Relaxed structures from a DFT study of the reaction O-AlMe(OiPr)* + O3 → O-Al(OiPr)(CH2-OOOH)* (oxidant's insertion; following O-H* + AlMe2(OiPr) → O-AlMe(OiPr)* + CH4; the grafted Al is bonded to one O and one OH of the surface) on α-cristobalite SiO2(101) with 4.9 single silanols per nm²

They can include metastable forms and reference structures, such as a clean host or a free molecule. Learned potentials proposed many of the starting structures, and made any amorphous part.

A slab (AlC4H25O68Si32), relaxed in r2SCAN+rVV10 with the first 40 atoms held:
130
Lattice="12.8567 0 0 -2.0524 12.6918 0 0 0 27.5" pbc="T T F"
H 7.08 2.814 6
H 3.353 5.987 6
H -0.375 9.16 6
H 8.755 12.333 6
H 1.73 0.184 6.474
H 10.859 3.357 6.474
H 7.132 6.53 6.474
H 3.405 9.703 6.474
O 5.86 1.102 7.332
O 2.133 4.275 7.332
O 11.262 7.448 7.332
O 7.535 10.621 7.332
Si 6.589 2.542 7.355
Si 2.862 5.715 7.355
Si -0.866 8.888 7.355
Si 8.264 12.061 7.355
Si 2.254 0.294 7.843
O 9.266 0.518 7.774
Si 11.383 3.467 7.843
O 5.539 3.691 7.774
Si 7.656 6.64 7.843
O 1.812 6.864 7.774
Si 3.929 9.813 7.843
O 10.942 10.037 7.774
O 0 2.816 7.898
O 9.129 5.989 7.898
O 5.402 9.162 7.898
O 1.675 12.335 7.898
Si 5.232 0.017 8.345
O 2.383 1.84 8.29
Si 1.505 3.19 8.345
O 11.512 5.013 8.29
Si 10.634 6.363 8.345
O 7.785 8.186 8.29
Si 6.907 9.536 8.345
O 4.058 11.358 8.29
O 7.806 2.577 8.414
O 4.078 5.75 8.414
O 0.351 8.923 8.414
O 9.48 12.096 8.414
Si 9.107 1.72 8.852
O 10.407 2.676 8.865
Si 5.378 4.892 8.852
O 6.679 5.85 8.862
Si 1.65 8.063 8.851
O 2.952 9.02 8.863
Si 10.783 11.237 8.856
O -0.777 12.199 8.862
O 5.214 0.687 9.811
O 1.52 3.841 9.819
O 10.644 7.008 9.823
O 6.917 10.177 9.827
O 5.203 4.311 10.349
O 1.458 7.459 10.335
O 8.934 1.148 10.359
O 10.623 10.657 10.357
Si 4.517 0.476 11.249
O 1.691 11.752 11.25
O 0.033 2.222 11.252
Si 0.833 3.632 11.258
O 9.15 5.4 11.263
Si 9.961 6.803 11.265
O 5.438 8.569 11.289
Si 6.249 9.965 11.275
O 3.536 1.701 11.61
O -0.179 4.854 11.565
O 8.966 8.034 11.585
O 5.245 11.2 11.586
Si 9.409 1.397 11.889
Si 5.654 4.559 11.885
Si 1.925 7.716 11.866
Si 11.09 10.898 11.894
O 3.389 7.092 12.136
O 10.865 0.788 12.192
O 9.503 2.966 12.236
O 7.117 3.941 12.178
O 5.785 6.132 12.217
O 2.055 9.289 12.164
O -0.307 10.296 12.202
O -1.667 12.476 12.218
O 5.725 0.508 12.339
Si 12.424 1.159 12.39
O 1.978 3.663 12.397
Si 8.663 4.338 12.392
O 11.116 6.816 12.399
Si 4.928 7.488 12.395
O 7.409 10.007 12.401
Si 1.257 10.677 12.406
Si -0.406 5.96 12.73
Si 8.739 9.146 12.745
Si 4.996 12.364 12.665
O 8.334 0.622 12.841
Si 3.306 2.815 12.777
O 4.583 3.812 12.835
O 0.858 6.962 12.826
O 10.007 10.144 12.837
O 1.653 11.283 13.822
O -0.165 1.81 13.858
O 8.913 4.983 13.867
O 5.117 8.107 13.883
O -0.753 5.221 14.141
O 4.59 11.658 14.122
H 0.753 1.78 14.169
O 2.963 2.149 14.204
H 9.831 4.965 14.173
H 6.02 8.176 14.217
O 8.394 8.422 14.161
H -0.309 4.388 14.331
H 8.799 7.568 14.342
H 6.799 2.143 14.642
H 3.628 1.574 14.664
H 5.308 11.242 14.678
Al 2.873 11.627 14.989
H 5.556 3.217 15.29
O 4.762 0.631 15.432
C 6.311 2.473 15.56
O 6.302 10.608 15.837
H 7.057 2.95 16.198
H 3.544 9.438 16.169
C 5.651 1.31 16.277
O 8.281 0.013 16.423
H 6.488 0.604 16.549
C 3.122 10.397 16.477
O 6.534 11.517 16.729
H 2.14 10.188 16.914
H 3.748 10.788 17.285
H 4.151 2.395 17.352
C 4.965 1.7 17.574
H 4.542 0.822 18.064
H 5.664 2.186 18.255

A slab (AlC4H25O68Si32), relaxed in r2SCAN+rVV10 with the first 40 atoms held:
130
Lattice="12.8567 0 0 -2.0524 12.6918 0 0 0 27.5" pbc="T T F"
H 7.08 2.814 6
H 3.353 5.987 6
H -0.375 9.16 6
H 8.755 12.333 6
H 1.73 0.184 6.474
H 10.859 3.357 6.474
H 7.132 6.53 6.474
H 3.405 9.703 6.474
O 5.86 1.102 7.332
O 2.133 4.275 7.332
O 11.262 7.448 7.332
O 7.535 10.621 7.332
Si 6.589 2.542 7.355
Si 2.862 5.715 7.355
Si -0.866 8.888 7.355
Si 8.264 12.061 7.355
Si 2.254 0.294 7.843
O 9.266 0.518 7.774
Si 11.383 3.467 7.843
O 5.539 3.691 7.774
Si 7.656 6.64 7.843
O 1.812 6.864 7.774
Si 3.929 9.813 7.843
O 10.942 10.037 7.774
O 0 2.816 7.898
O 9.129 5.989 7.898
O 5.402 9.162 7.898
O 1.675 12.335 7.898
Si 5.232 0.017 8.345
O 2.383 1.84 8.29
Si 1.505 3.19 8.345
O 11.512 5.013 8.29
Si 10.634 6.363 8.345
O 7.785 8.186 8.29
Si 6.907 9.536 8.345
O 4.058 11.358 8.29
O 7.806 2.577 8.414
O 4.078 5.75 8.414
O 0.351 8.923 8.414
O 9.48 12.096 8.414
Si 1.646 8.062 8.848
Si 9.108 1.721 8.852
O 10.407 2.677 8.865
Si 5.378 4.893 8.854
O 6.679 5.85 8.862
O 2.953 9.015 8.865
Si 10.785 11.236 8.857
O -0.777 12.199 8.862
O 5.219 0.671 9.819
O 1.528 3.843 9.816
O 10.646 7.01 9.822
O 6.924 10.169 9.832
O 1.408 7.454 10.321
O 8.939 1.154 10.361
O 5.203 4.325 10.356
O 10.634 10.655 10.359
O 0.067 2.191 11.233
O 9.171 5.375 11.247
Si 4.535 0.45 11.262
Si 0.851 3.61 11.256
Si 9.976 6.782 11.266
O 5.463 8.537 11.283
Si 6.268 9.935 11.282
O 1.725 11.717 11.273
O 3.549 1.668 11.626
O -0.18 4.814 11.572
O 8.97 7.998 11.608
O 5.262 11.165 11.612
Si 1.915 7.677 11.841
Si 9.429 1.394 11.889
Si 5.656 4.548 11.896
Si -1.746 10.884 11.897
O 3.383 7.031 12.017
O 10.887 0.785 12.178
O 7.127 3.935 12.167
O 2.067 9.242 12.168
O -0.288 10.277 12.204
O -1.648 12.458 12.235
O 5.749 0.485 12.348
O 9.513 2.958 12.259
O 5.784 6.117 12.266
Si 12.448 1.147 12.385
O 1.996 3.644 12.391
Si 8.671 4.331 12.387
O 11.134 6.791 12.395
Si 4.894 7.461 12.365
O 7.425 9.973 12.413
Si 1.281 10.637 12.42
Si -0.398 5.924 12.734
Si 5.025 12.35 12.668
O 8.363 0.605 12.838
Si 3.314 2.787 12.79
O 4.595 3.783 12.838
O 0.875 6.917 12.824
Si 8.763 9.122 12.758
O 10.023 10.127 12.833
O -0.144 1.817 13.845
O 4.932 8.114 13.848
O 1.682 11.217 13.845
O 8.912 5.008 13.852
O -0.75 5.19 14.146
O 4.635 11.663 14.146
H 0.774 1.787 14.159
O 2.96 2.126 14.211
H 9.826 4.979 14.17
O 8.466 8.415 14.196
H -0.334 4.338 14.32
H 8.737 7.495 14.299
H 5.768 8.18 14.321
H 5.32 11.122 14.591
H 3.623 1.54 14.684
H 6.727 2.185 14.685
Al 2.887 11.626 15.008
H 5.435 3.218 15.307
O 4.718 0.612 15.416
C 6.207 2.501 15.592
O 6.897 10.866 15.551
H 3.693 9.426 15.952
H 6.926 3.009 16.239
C 5.589 1.313 16.31
O 6.387 8.909 16.316
O 7.103 9.933 16.394
C 3.371 10.364 16.419
H 6.398 0.633 16.619
H 4.213 10.764 16.999
H 2.578 10.125 17.129
H 3.986 2.39 17.252
C 4.806 1.73 17.542
H 4.386 0.857 18.043
H 5.447 2.263 18.247

A slab (AlC4H25O68Si32), relaxed in r2SCAN+rVV10 with the first 40 atoms held:
130
Lattice="12.8567 0 0 -2.0524 12.6918 0 0 0 27.5" pbc="T T F"
H 7.08 2.814 6
H 3.353 5.987 6
H -0.375 9.16 6
H 8.755 12.333 6
H 1.73 0.184 6.474
H 10.859 3.357 6.474
H 7.132 6.53 6.474
H 3.405 9.703 6.474
O 5.86 1.102 7.332
O 2.133 4.275 7.332
O 11.262 7.448 7.332
O 7.535 10.621 7.332
Si 6.589 2.542 7.355
Si 2.862 5.715 7.355
Si -0.866 8.888 7.355
Si 8.264 12.061 7.355
Si 2.254 0.294 7.843
O 9.266 0.518 7.774
Si 11.383 3.467 7.843
O 5.539 3.691 7.774
Si 7.656 6.64 7.843
O 1.812 6.864 7.774
Si 3.929 9.813 7.843
O 10.942 10.037 7.774
O 0 2.816 7.898
O 9.129 5.989 7.898
O 5.402 9.162 7.898
O 1.675 12.335 7.898
Si 5.232 0.017 8.345
O 2.383 1.84 8.29
Si 1.505 3.19 8.345
O 11.512 5.013 8.29
Si 10.634 6.363 8.345
O 7.785 8.186 8.29
Si 6.907 9.536 8.345
O 4.058 11.358 8.29
O 7.806 2.577 8.414
O 4.078 5.75 8.414
O 0.351 8.923 8.414
O 9.48 12.096 8.414
Si 1.645 8.062 8.847
Si 9.108 1.721 8.855
O 10.407 2.676 8.865
Si 5.377 4.893 8.853
O 6.679 5.849 8.864
O 2.954 9.013 8.865
Si 10.785 11.238 8.854
O -0.776 12.2 8.861
O 5.227 0.679 9.816
O 1.53 3.844 9.814
O 10.658 7.004 9.823
O 6.92 10.149 9.844
O 1.401 7.457 10.321
O 8.941 1.158 10.368
O 5.19 4.33 10.356
O 10.631 10.657 10.352
O 0.068 2.182 11.223
O 9.188 5.354 11.24
O 1.768 11.684 11.24
Si 4.553 0.43 11.26
Si 0.854 3.599 11.251
Si 9.991 6.762 11.265
O 5.464 8.529 11.317
Si 6.296 9.914 11.311
O 3.546 1.628 11.638
O -0.176 4.8 11.574
O 8.98 7.975 11.601
O 5.296 11.141 11.663
Si 1.914 7.663 11.84
Si 9.429 1.388 11.899
Si 5.649 4.525 11.896
Si -1.73 10.885 11.882
O 3.378 6.996 11.999
O 7.126 3.92 12.137
O 10.89 0.778 12.18
O 2.081 9.222 12.191
O -0.268 10.273 12.159
O -1.635 12.458 12.23
O 5.767 0.471 12.342
O 9.515 2.951 12.281
O 5.762 6.087 12.31
Si 12.452 1.141 12.38
O 2.005 3.629 12.379
Si 8.666 4.322 12.38
O 11.145 6.772 12.395
Si 4.884 7.441 12.365
O 7.462 9.925 12.429
Si 1.297 10.629 12.4
Si -0.391 5.904 12.741
Si 5.034 12.336 12.702
Si 3.309 2.758 12.791
O 4.6 3.744 12.838
O 0.883 6.899 12.829
Si 8.819 9.092 12.765
O 10.052 10.128 12.823
O 8.365 0.605 12.853
O -0.137 1.821 13.836
O 8.858 5.019 13.842
O 5.005 8.163 13.82
O 1.669 11.244 13.815
H 0.782 1.788 14.15
O 2.941 2.12 14.217
H 9.765 5.038 14.178
O -0.73 5.165 14.151
H 8.525 7.443 14.243
O 8.681 8.393 14.221
O 4.61 11.666 14.18
H -0.364 4.284 14.289
H 4.853 7.64 14.61
H 5.236 11.039 14.606
H 3.61 1.535 14.696
H 6.83 2.092 14.759
O 7.748 11.374 14.989
Al 2.844 11.646 15.014
H 5.537 3.195 15.239
O 4.692 0.64 15.403
C 6.258 2.465 15.611
O 6.25 9.999 15.7
O 7.458 10.403 15.725
H 3.417 9.39 16.07
C 5.538 1.333 16.325
H 6.947 2.974 16.289
C 3.141 10.376 16.457
H 6.291 0.627 16.711
H 2.233 10.232 17.049
H 3.931 2.514 17.125
H 3.927 10.676 17.157
C 4.7 1.829 17.489
H 4.207 0.995 17.99
H 5.317 2.358 18.218

A slab (AlC4H25O68Si32), relaxed in r2SCAN+rVV10 with the first 40 atoms held:
130
Lattice="12.8567 0 0 -2.0524 12.6918 0 0 0 27.5" pbc="T T F"
H 7.08 2.814 6
H 3.353 5.987 6
H -0.375 9.16 6
H 8.755 12.333 6
H 1.73 0.184 6.474
H 10.859 3.357 6.474
H 7.132 6.53 6.474
H 3.405 9.703 6.474
O 5.86 1.102 7.332
O 2.133 4.275 7.332
O 11.262 7.448 7.332
O 7.535 10.621 7.332
Si 6.589 2.542 7.355
Si 2.862 5.715 7.355
Si -0.866 8.888 7.355
Si 8.264 12.061 7.355
Si 2.254 0.294 7.843
O 9.266 0.518 7.774
Si 11.383 3.467 7.843
O 5.539 3.691 7.774
Si 7.656 6.64 7.843
O 1.812 6.864 7.774
Si 3.929 9.813 7.843
O 10.942 10.037 7.774
O 0 2.816 7.898
O 9.129 5.989 7.898
O 5.402 9.162 7.898
O 1.675 12.335 7.898
Si 5.232 0.017 8.345
O 2.383 1.84 8.29
Si 1.505 3.19 8.345
O 11.512 5.013 8.29
Si 10.634 6.363 8.345
O 7.785 8.186 8.29
Si 6.907 9.536 8.345
O 4.058 11.358 8.29
O 7.806 2.577 8.414
O 4.078 5.75 8.414
O 0.351 8.923 8.414
O 9.48 12.096 8.414
Si 9.108 1.72 8.852
O 10.406 2.678 8.864
Si 5.378 4.892 8.853
O 6.678 5.85 8.862
Si 1.649 8.063 8.85
O 2.953 9.019 8.863
Si 10.784 11.237 8.855
O -0.777 12.199 8.861
O 5.219 0.683 9.814
O 1.513 3.846 9.815
O 10.653 7.005 9.823
O 6.909 10.172 9.834
O 5.202 4.311 10.349
O 1.445 7.46 10.332
O 8.944 1.144 10.358
O 10.625 10.652 10.352
Si 4.521 0.476 11.253
O 0.033 2.226 11.253
Si 0.83 3.637 11.255
O 9.145 5.398 11.254
Si 9.965 6.794 11.26
O 5.437 8.563 11.297
Si 6.25 9.956 11.287
O 1.701 11.748 11.253
O 3.538 1.701 11.605
O -0.185 4.857 11.564
O 8.969 8.028 11.569
O 5.254 11.188 11.631
Si 9.417 1.401 11.888
Si 5.651 4.548 11.888
Si 1.919 7.713 11.86
Si -1.755 10.899 11.886
O 3.381 7.076 12.112
O 10.87 0.79 12.205
O 9.513 2.972 12.227
O 7.118 3.935 12.175
O 5.783 6.123 12.224
O 2.062 9.284 12.163
O -0.298 10.293 12.194
O -1.661 12.476 12.205
O 5.727 0.507 12.346
Si 12.434 1.161 12.395
O 1.982 3.677 12.382
Si 8.663 4.336 12.387
O 11.109 6.81 12.404
Si 4.915 7.473 12.388
O 7.416 9.986 12.412
Si 1.266 10.674 12.409
Si -0.408 5.959 12.732
Si 8.76 9.136 12.73
Si 5.001 12.375 12.685
O 8.334 0.64 12.838
Si 3.296 2.811 12.778
O 4.581 3.802 12.838
O 0.853 6.965 12.825
O 10.017 10.143 12.827
O 1.652 11.273 13.828
O -0.138 1.802 13.861
O 8.917 4.987 13.859
O 5.083 8.089 13.883
O -0.752 5.224 14.145
H 0.789 1.788 14.153
O 2.928 2.142 14.19
H 9.832 4.95 14.17
O 8.445 8.413 14.157
O 4.593 11.699 14.163
H 8.867 7.567 14.336
H 5.968 8.064 14.265
H -0.284 4.409 14.354
H 5.239 11.104 14.605
H 3.596 1.558 14.671
H 6.994 1.907 14.914
O 7.747 11.588 15.006
Al 2.835 11.678 15.018
H 5.717 3.118 15.082
O 4.665 0.672 15.406
C 6.334 2.402 15.628
O 6.318 10.113 15.669
O 7.505 10.586 15.716
H 3.5 9.448 16.054
H 6.954 2.954 16.338
C 5.455 1.396 16.353
C 3.192 10.419 16.455
H 3.88 2.776 16.844
H 6.099 0.682 16.89
H 2.314 10.24 17.081
H 3.99 10.762 17.123
C 4.531 2.064 17.357
H 3.907 1.322 17.856
H 5.105 2.603 18.112

A slab (AlC4H25O68Si32), relaxed in r2SCAN+rVV10 with the first 40 atoms held:
130
Lattice="12.8567 0 0 -2.0524 12.6918 0 0 0 27.5" pbc="T T F"
H 7.08 2.814 6
H 3.353 5.987 6
H -0.375 9.16 6
H 8.755 12.333 6
H 1.73 0.184 6.474
H 10.859 3.357 6.474
H 7.132 6.53 6.474
H 3.405 9.703 6.474
O 5.86 1.102 7.332
O 2.133 4.275 7.332
O 11.262 7.448 7.332
O 7.535 10.621 7.332
Si 6.589 2.542 7.355
Si 2.862 5.715 7.355
Si -0.866 8.888 7.355
Si 8.264 12.061 7.355
Si 2.254 0.294 7.843
O 9.266 0.518 7.774
Si 11.383 3.467 7.843
O 5.539 3.691 7.774
Si 7.656 6.64 7.843
O 1.812 6.864 7.774
Si 3.929 9.813 7.843
O 10.942 10.037 7.774
O 0 2.816 7.898
O 9.129 5.989 7.898
O 5.402 9.162 7.898
O 1.675 12.335 7.898
Si 5.232 0.017 8.345
O 2.383 1.84 8.29
Si 1.505 3.19 8.345
O 11.512 5.013 8.29
Si 10.634 6.363 8.345
O 7.785 8.186 8.29
Si 6.907 9.536 8.345
O 4.058 11.358 8.29
O 7.806 2.577 8.414
O 4.078 5.75 8.414
O 0.351 8.923 8.414
O 9.48 12.096 8.414
Si 1.645 8.062 8.847
Si 9.108 1.721 8.853
O 10.408 2.676 8.865
Si 5.377 4.894 8.858
O 6.682 5.848 8.863
O 2.952 9.016 8.865
Si 10.783 11.237 8.856
O -0.776 12.197 8.863
O 5.221 0.671 9.818
O 1.536 3.832 9.822
O 10.653 7.006 9.824
O 6.934 10.171 9.83
O 1.404 7.455 10.32
O 8.933 1.157 10.363
O 5.196 4.352 10.37
O 10.617 10.654 10.354
O 0.097 2.153 11.231
O 9.215 5.326 11.236
O 5.487 8.487 11.215
Si 4.55 0.422 11.262
Si 0.87 3.577 11.263
Si 9.997 6.746 11.268
Si 6.281 9.894 11.275
O 1.752 11.681 11.255
O 3.553 1.622 11.649
O -0.167 4.773 11.59
O 8.97 7.94 11.625
O 5.258 11.105 11.624
Si 1.924 7.655 11.838
Si 9.427 1.367 11.893
Si 5.654 4.544 11.914
Si -1.753 10.857 11.89
O 3.395 7.009 11.996
O 10.894 0.766 12.155
O 7.133 3.941 12.153
O 2.072 9.216 12.195
O -0.287 10.245 12.156
O 5.77 0.456 12.339
O 9.5 2.924 12.301
O 5.761 6.1 12.35
Si 4.903 7.47 12.344
O -1.649 12.425 12.259
Si 12.453 1.121 12.383
O 2.016 3.61 12.399
Si 8.68 4.312 12.388
O 11.159 6.765 12.391
O 7.441 9.93 12.401
Si 1.273 10.612 12.397
Si -0.38 5.893 12.743
Si 5.035 12.299 12.671
O 8.377 0.549 12.832
Si 3.329 2.75 12.806
O 4.614 3.739 12.849
O 0.898 6.881 12.826
Si 8.771 9.079 12.759
O 10.034 10.081 12.828
O 5.036 8.33 13.701
O -0.157 1.804 13.84
O 8.907 5.024 13.84
O 1.629 11.215 13.828
O 4.599 11.643 14.139
H 0.752 1.759 14.176
O 2.974 2.099 14.233
H 9.811 4.982 14.183
O -0.732 5.172 14.16
O 8.51 8.368 14.208
H -0.342 4.307 14.328
H 8.69 7.42 14.254
H 5.052 8.044 14.627
H 5.086 10.918 14.632
H 3.606 1.501 14.721
H 6.852 1.869 14.862
Al 2.876 11.602 14.943
H 5.575 3.016 15.288
H 3.071 9.199 15.447
O 4.652 0.502 15.541
H 7.151 8.692 15.533
C 6.277 2.284 15.693
C 3.447 10.018 16.083
O 4.827 10.097 16.055
C 5.529 1.196 16.444
H 6.969 2.803 16.358
O 5.447 8.622 16.352
O 6.802 8.777 16.449
H 6.257 0.476 16.847
H 3.051 9.92 17.098
H 3.964 2.458 17.2
C 4.703 1.752 17.587
H 4.175 0.952 18.107
H 5.337 2.275 18.305

A slab (AlC4H25O68Si32), relaxed in r2SCAN+rVV10 with the first 40 atoms held:
130
Lattice="12.8567 0 0 -2.0524 12.6918 0 0 0 27.5" pbc="T T F"
H 7.08 2.814 6
H 3.353 5.987 6
H -0.375 9.16 6
H 8.755 12.333 6
H 1.73 0.184 6.474
H 10.859 3.357 6.474
H 7.132 6.53 6.474
H 3.405 9.703 6.474
O 5.86 1.102 7.332
O 2.133 4.275 7.332
O 11.262 7.448 7.332
O 7.535 10.621 7.332
Si 6.589 2.542 7.355
Si 2.862 5.715 7.355
Si -0.866 8.888 7.355
Si 8.264 12.061 7.355
Si 2.254 0.294 7.843
O 9.266 0.518 7.774
Si 11.383 3.467 7.843
O 5.539 3.691 7.774
Si 7.656 6.64 7.843
O 1.812 6.864 7.774
Si 3.929 9.813 7.843
O 10.942 10.037 7.774
O 0 2.816 7.898
O 9.129 5.989 7.898
O 5.402 9.162 7.898
O 1.675 12.335 7.898
Si 5.232 0.017 8.345
O 2.383 1.84 8.29
Si 1.505 3.19 8.345
O 11.512 5.013 8.29
Si 10.634 6.363 8.345
O 7.785 8.186 8.29
Si 6.907 9.536 8.345
O 4.058 11.358 8.29
O 7.806 2.577 8.414
O 4.078 5.75 8.414
O 0.351 8.923 8.414
O 9.48 12.096 8.414
Si 5.376 4.889 8.85
Si 1.648 8.063 8.85
Si 9.108 1.723 8.852
O 10.408 2.677 8.864
O 6.676 5.85 8.863
O 2.952 9.019 8.864
Si 10.785 11.237 8.857
O -0.776 12.199 8.862
O 5.218 0.682 9.813
O 1.532 3.856 9.808
O 10.649 7.02 9.818
O 6.897 10.151 9.844
O 5.197 4.265 10.327
O 1.43 7.47 10.333
O 8.948 1.163 10.365
O 10.639 10.66 10.36
O 0.092 2.196 11.227
Si 0.86 3.623 11.249
O 9.167 5.387 11.228
Si 4.551 0.466 11.263
Si 9.981 6.788 11.263
Si 6.278 9.947 11.32
O 1.778 11.713 11.288
O 5.432 8.578 11.38
O 3.538 1.658 11.636
O -0.176 4.819 11.567
O 8.976 8.003 11.614
O 5.294 11.194 11.672
Si 9.455 1.421 11.885
Si 5.672 4.513 11.855
Si 1.935 7.674 11.858
Si -1.729 10.892 11.894
O 7.143 3.897 12.124
O 5.812 6.09 12.144
O 3.395 7.022 12.057
O 10.908 0.797 12.168
O 9.557 2.988 12.243
O 2.09 9.239 12.214
O -0.263 10.288 12.183
O -1.629 12.465 12.234
O 5.776 0.545 12.332
Si 12.469 1.156 12.381
O 2.014 3.672 12.373
Si 8.673 4.336 12.364
O 11.139 6.79 12.389
Si 4.927 7.412 12.401
O 7.464 9.987 12.418
Si 1.301 10.639 12.425
Si -0.395 5.925 12.734
Si 5.049 12.411 12.688
Si 3.317 2.8 12.783
O 4.616 3.771 12.825
O 0.878 6.919 12.827
Si 8.794 9.128 12.767
O 10.055 10.131 12.839
O 8.385 0.663 12.851
O -0.125 1.833 13.837
O 8.87 5.026 13.829
O 5.2 7.813 13.931
O 1.677 11.233 13.858
O -0.742 5.188 14.143
H 0.794 1.815 14.151
O 2.934 2.162 14.209
H 9.774 5.02 14.173
H 8.54 7.45 14.224
O 8.57 8.415 14.218
O 4.613 11.802 14.18
H -0.35 4.322 14.304
H 4.699 8.455 14.458
H 5.087 11.046 14.628
H 3.573 1.582 14.715
H 6.756 2.082 14.804
Al 2.873 11.736 14.977
H 5.466 3.213 15.234
H 7.218 9.062 15.447
O 4.616 0.652 15.517
C 6.182 2.495 15.636
O 4.58 9.792 15.623
O 6.881 9.698 16.116
H 6.872 3.03 16.291
C 5.464 1.4 16.405
C 3.561 10.422 16.354
O 5.7 9.159 16.558
H 6.216 0.717 16.827
H 2.862 9.699 16.781
H 3.852 2.622 17.127
H 3.997 11.03 17.157
C 4.614 1.953 17.533
H 4.114 1.147 18.071
H 5.227 2.516 18.239

A slab (AlC4H25O68Si32), relaxed in r2SCAN+rVV10 with the first 40 atoms held:
130
Lattice="12.8567 0 0 -2.0524 12.6918 0 0 0 27.5" pbc="T T F"
H 7.08 2.814 6
H 3.353 5.987 6
H -0.375 9.16 6
H 8.755 12.333 6
H 1.73 0.184 6.474
H 10.859 3.357 6.474
H 7.132 6.53 6.474
H 3.405 9.703 6.474
O 5.86 1.102 7.332
O 2.133 4.275 7.332
O 11.262 7.448 7.332
O 7.535 10.621 7.332
Si 6.589 2.542 7.355
Si 2.862 5.715 7.355
Si -0.866 8.888 7.355
Si 8.264 12.061 7.355
Si 2.254 0.294 7.843
O 9.266 0.518 7.774
Si 11.383 3.467 7.843
O 5.539 3.691 7.774
Si 7.656 6.64 7.843
O 1.812 6.864 7.774
Si 3.929 9.813 7.843
O 10.942 10.037 7.774
O 0 2.816 7.898
O 9.129 5.989 7.898
O 5.402 9.162 7.898
O 1.675 12.335 7.898
Si 5.232 0.017 8.345
O 2.383 1.84 8.29
Si 1.505 3.19 8.345
O 11.512 5.013 8.29
Si 10.634 6.363 8.345
O 7.785 8.186 8.29
Si 6.907 9.536 8.345
O 4.058 11.358 8.29
O 7.806 2.577 8.414
O 4.078 5.75 8.414
O 0.351 8.923 8.414
O 9.48 12.096 8.414
Si 1.64 8.06 8.844
Si 9.109 1.723 8.851
O 10.408 2.677 8.865
Si 5.377 4.893 8.859
O 6.68 5.85 8.862
O 2.952 9.01 8.866
Si 10.787 11.237 8.857
O -0.776 12.201 8.862
O 5.22 0.666 9.819
O 1.544 3.844 9.816
O 10.645 7.018 9.82
O 6.934 10.143 9.845
O 1.342 7.443 10.3
O 8.946 1.158 10.361
O 5.211 4.337 10.367
O 10.655 10.655 10.361
O 0.105 2.17 11.217
O 9.195 5.369 11.244
Si 4.56 0.435 11.27
Si 0.878 3.593 11.257
Si 10.001 6.773 11.272
O 5.491 8.52 11.336
Si 6.291 9.915 11.305
O 1.78 11.688 11.306
O 3.556 1.635 11.639
O -0.167 4.781 11.583
O 8.993 7.981 11.649
O 5.296 11.158 11.622
O 3.383 6.959 11.842
Si 1.918 7.63 11.797
Si 9.456 1.398 11.881
Si 5.665 4.547 11.912
Si -1.707 10.882 11.894
O 2.091 9.19 12.14
O 10.916 0.783 12.152
O 7.144 3.945 12.165
O -0.252 10.268 12.204
O -1.613 12.453 12.239
O 5.791 0.499 12.334
O 9.535 2.96 12.261
O 5.767 6.107 12.321
Si 12.476 1.139 12.373
O 2.021 3.622 12.395
Si 8.689 4.331 12.388
O 11.17 6.78 12.388
Si 4.836 7.432 12.361
O 7.452 9.959 12.439
Si 1.326 10.586 12.428
Si -0.374 5.899 12.738
Si 5.062 12.358 12.661
O 8.403 0.605 12.838
Si 3.334 2.76 12.8
O 4.621 3.745 12.846
O 0.913 6.874 12.821
Si 8.804 9.127 12.774
O 10.059 10.134 12.833
O -0.131 1.818 13.832
O 8.934 5.016 13.849
O 4.635 8.061 13.822
O 1.739 11.115 13.873
O 4.665 11.696 14.138
H 0.782 1.779 14.16
O 2.98 2.096 14.222
H 9.846 4.976 14.171
O -0.737 5.177 14.153
O 8.57 8.446 14.246
H -0.335 4.318 14.326
H 8.76 7.503 14.318
H 5.334 8.303 14.46
H 5.299 11.118 14.645
H 3.624 1.494 14.697
H 6.828 1.964 14.814
Al 2.966 11.585 14.985
H 5.539 3.078 15.281
O 4.685 0.52 15.48
H 7.18 8.986 15.466
C 6.257 2.349 15.661
O 6.244 8.923 15.756
O 5.921 10.385 15.941
H 3.54 9.216 16.036
H 6.947 2.865 16.331
C 5.537 1.229 16.393
C 3.586 10.261 16.361
H 6.288 0.529 16.792
O 4.946 10.48 16.913
H 3.934 2.433 17.165
H 3.005 10.312 17.288
C 4.695 1.746 17.543
H 4.192 0.922 18.052
H 5.311 2.279 18.269
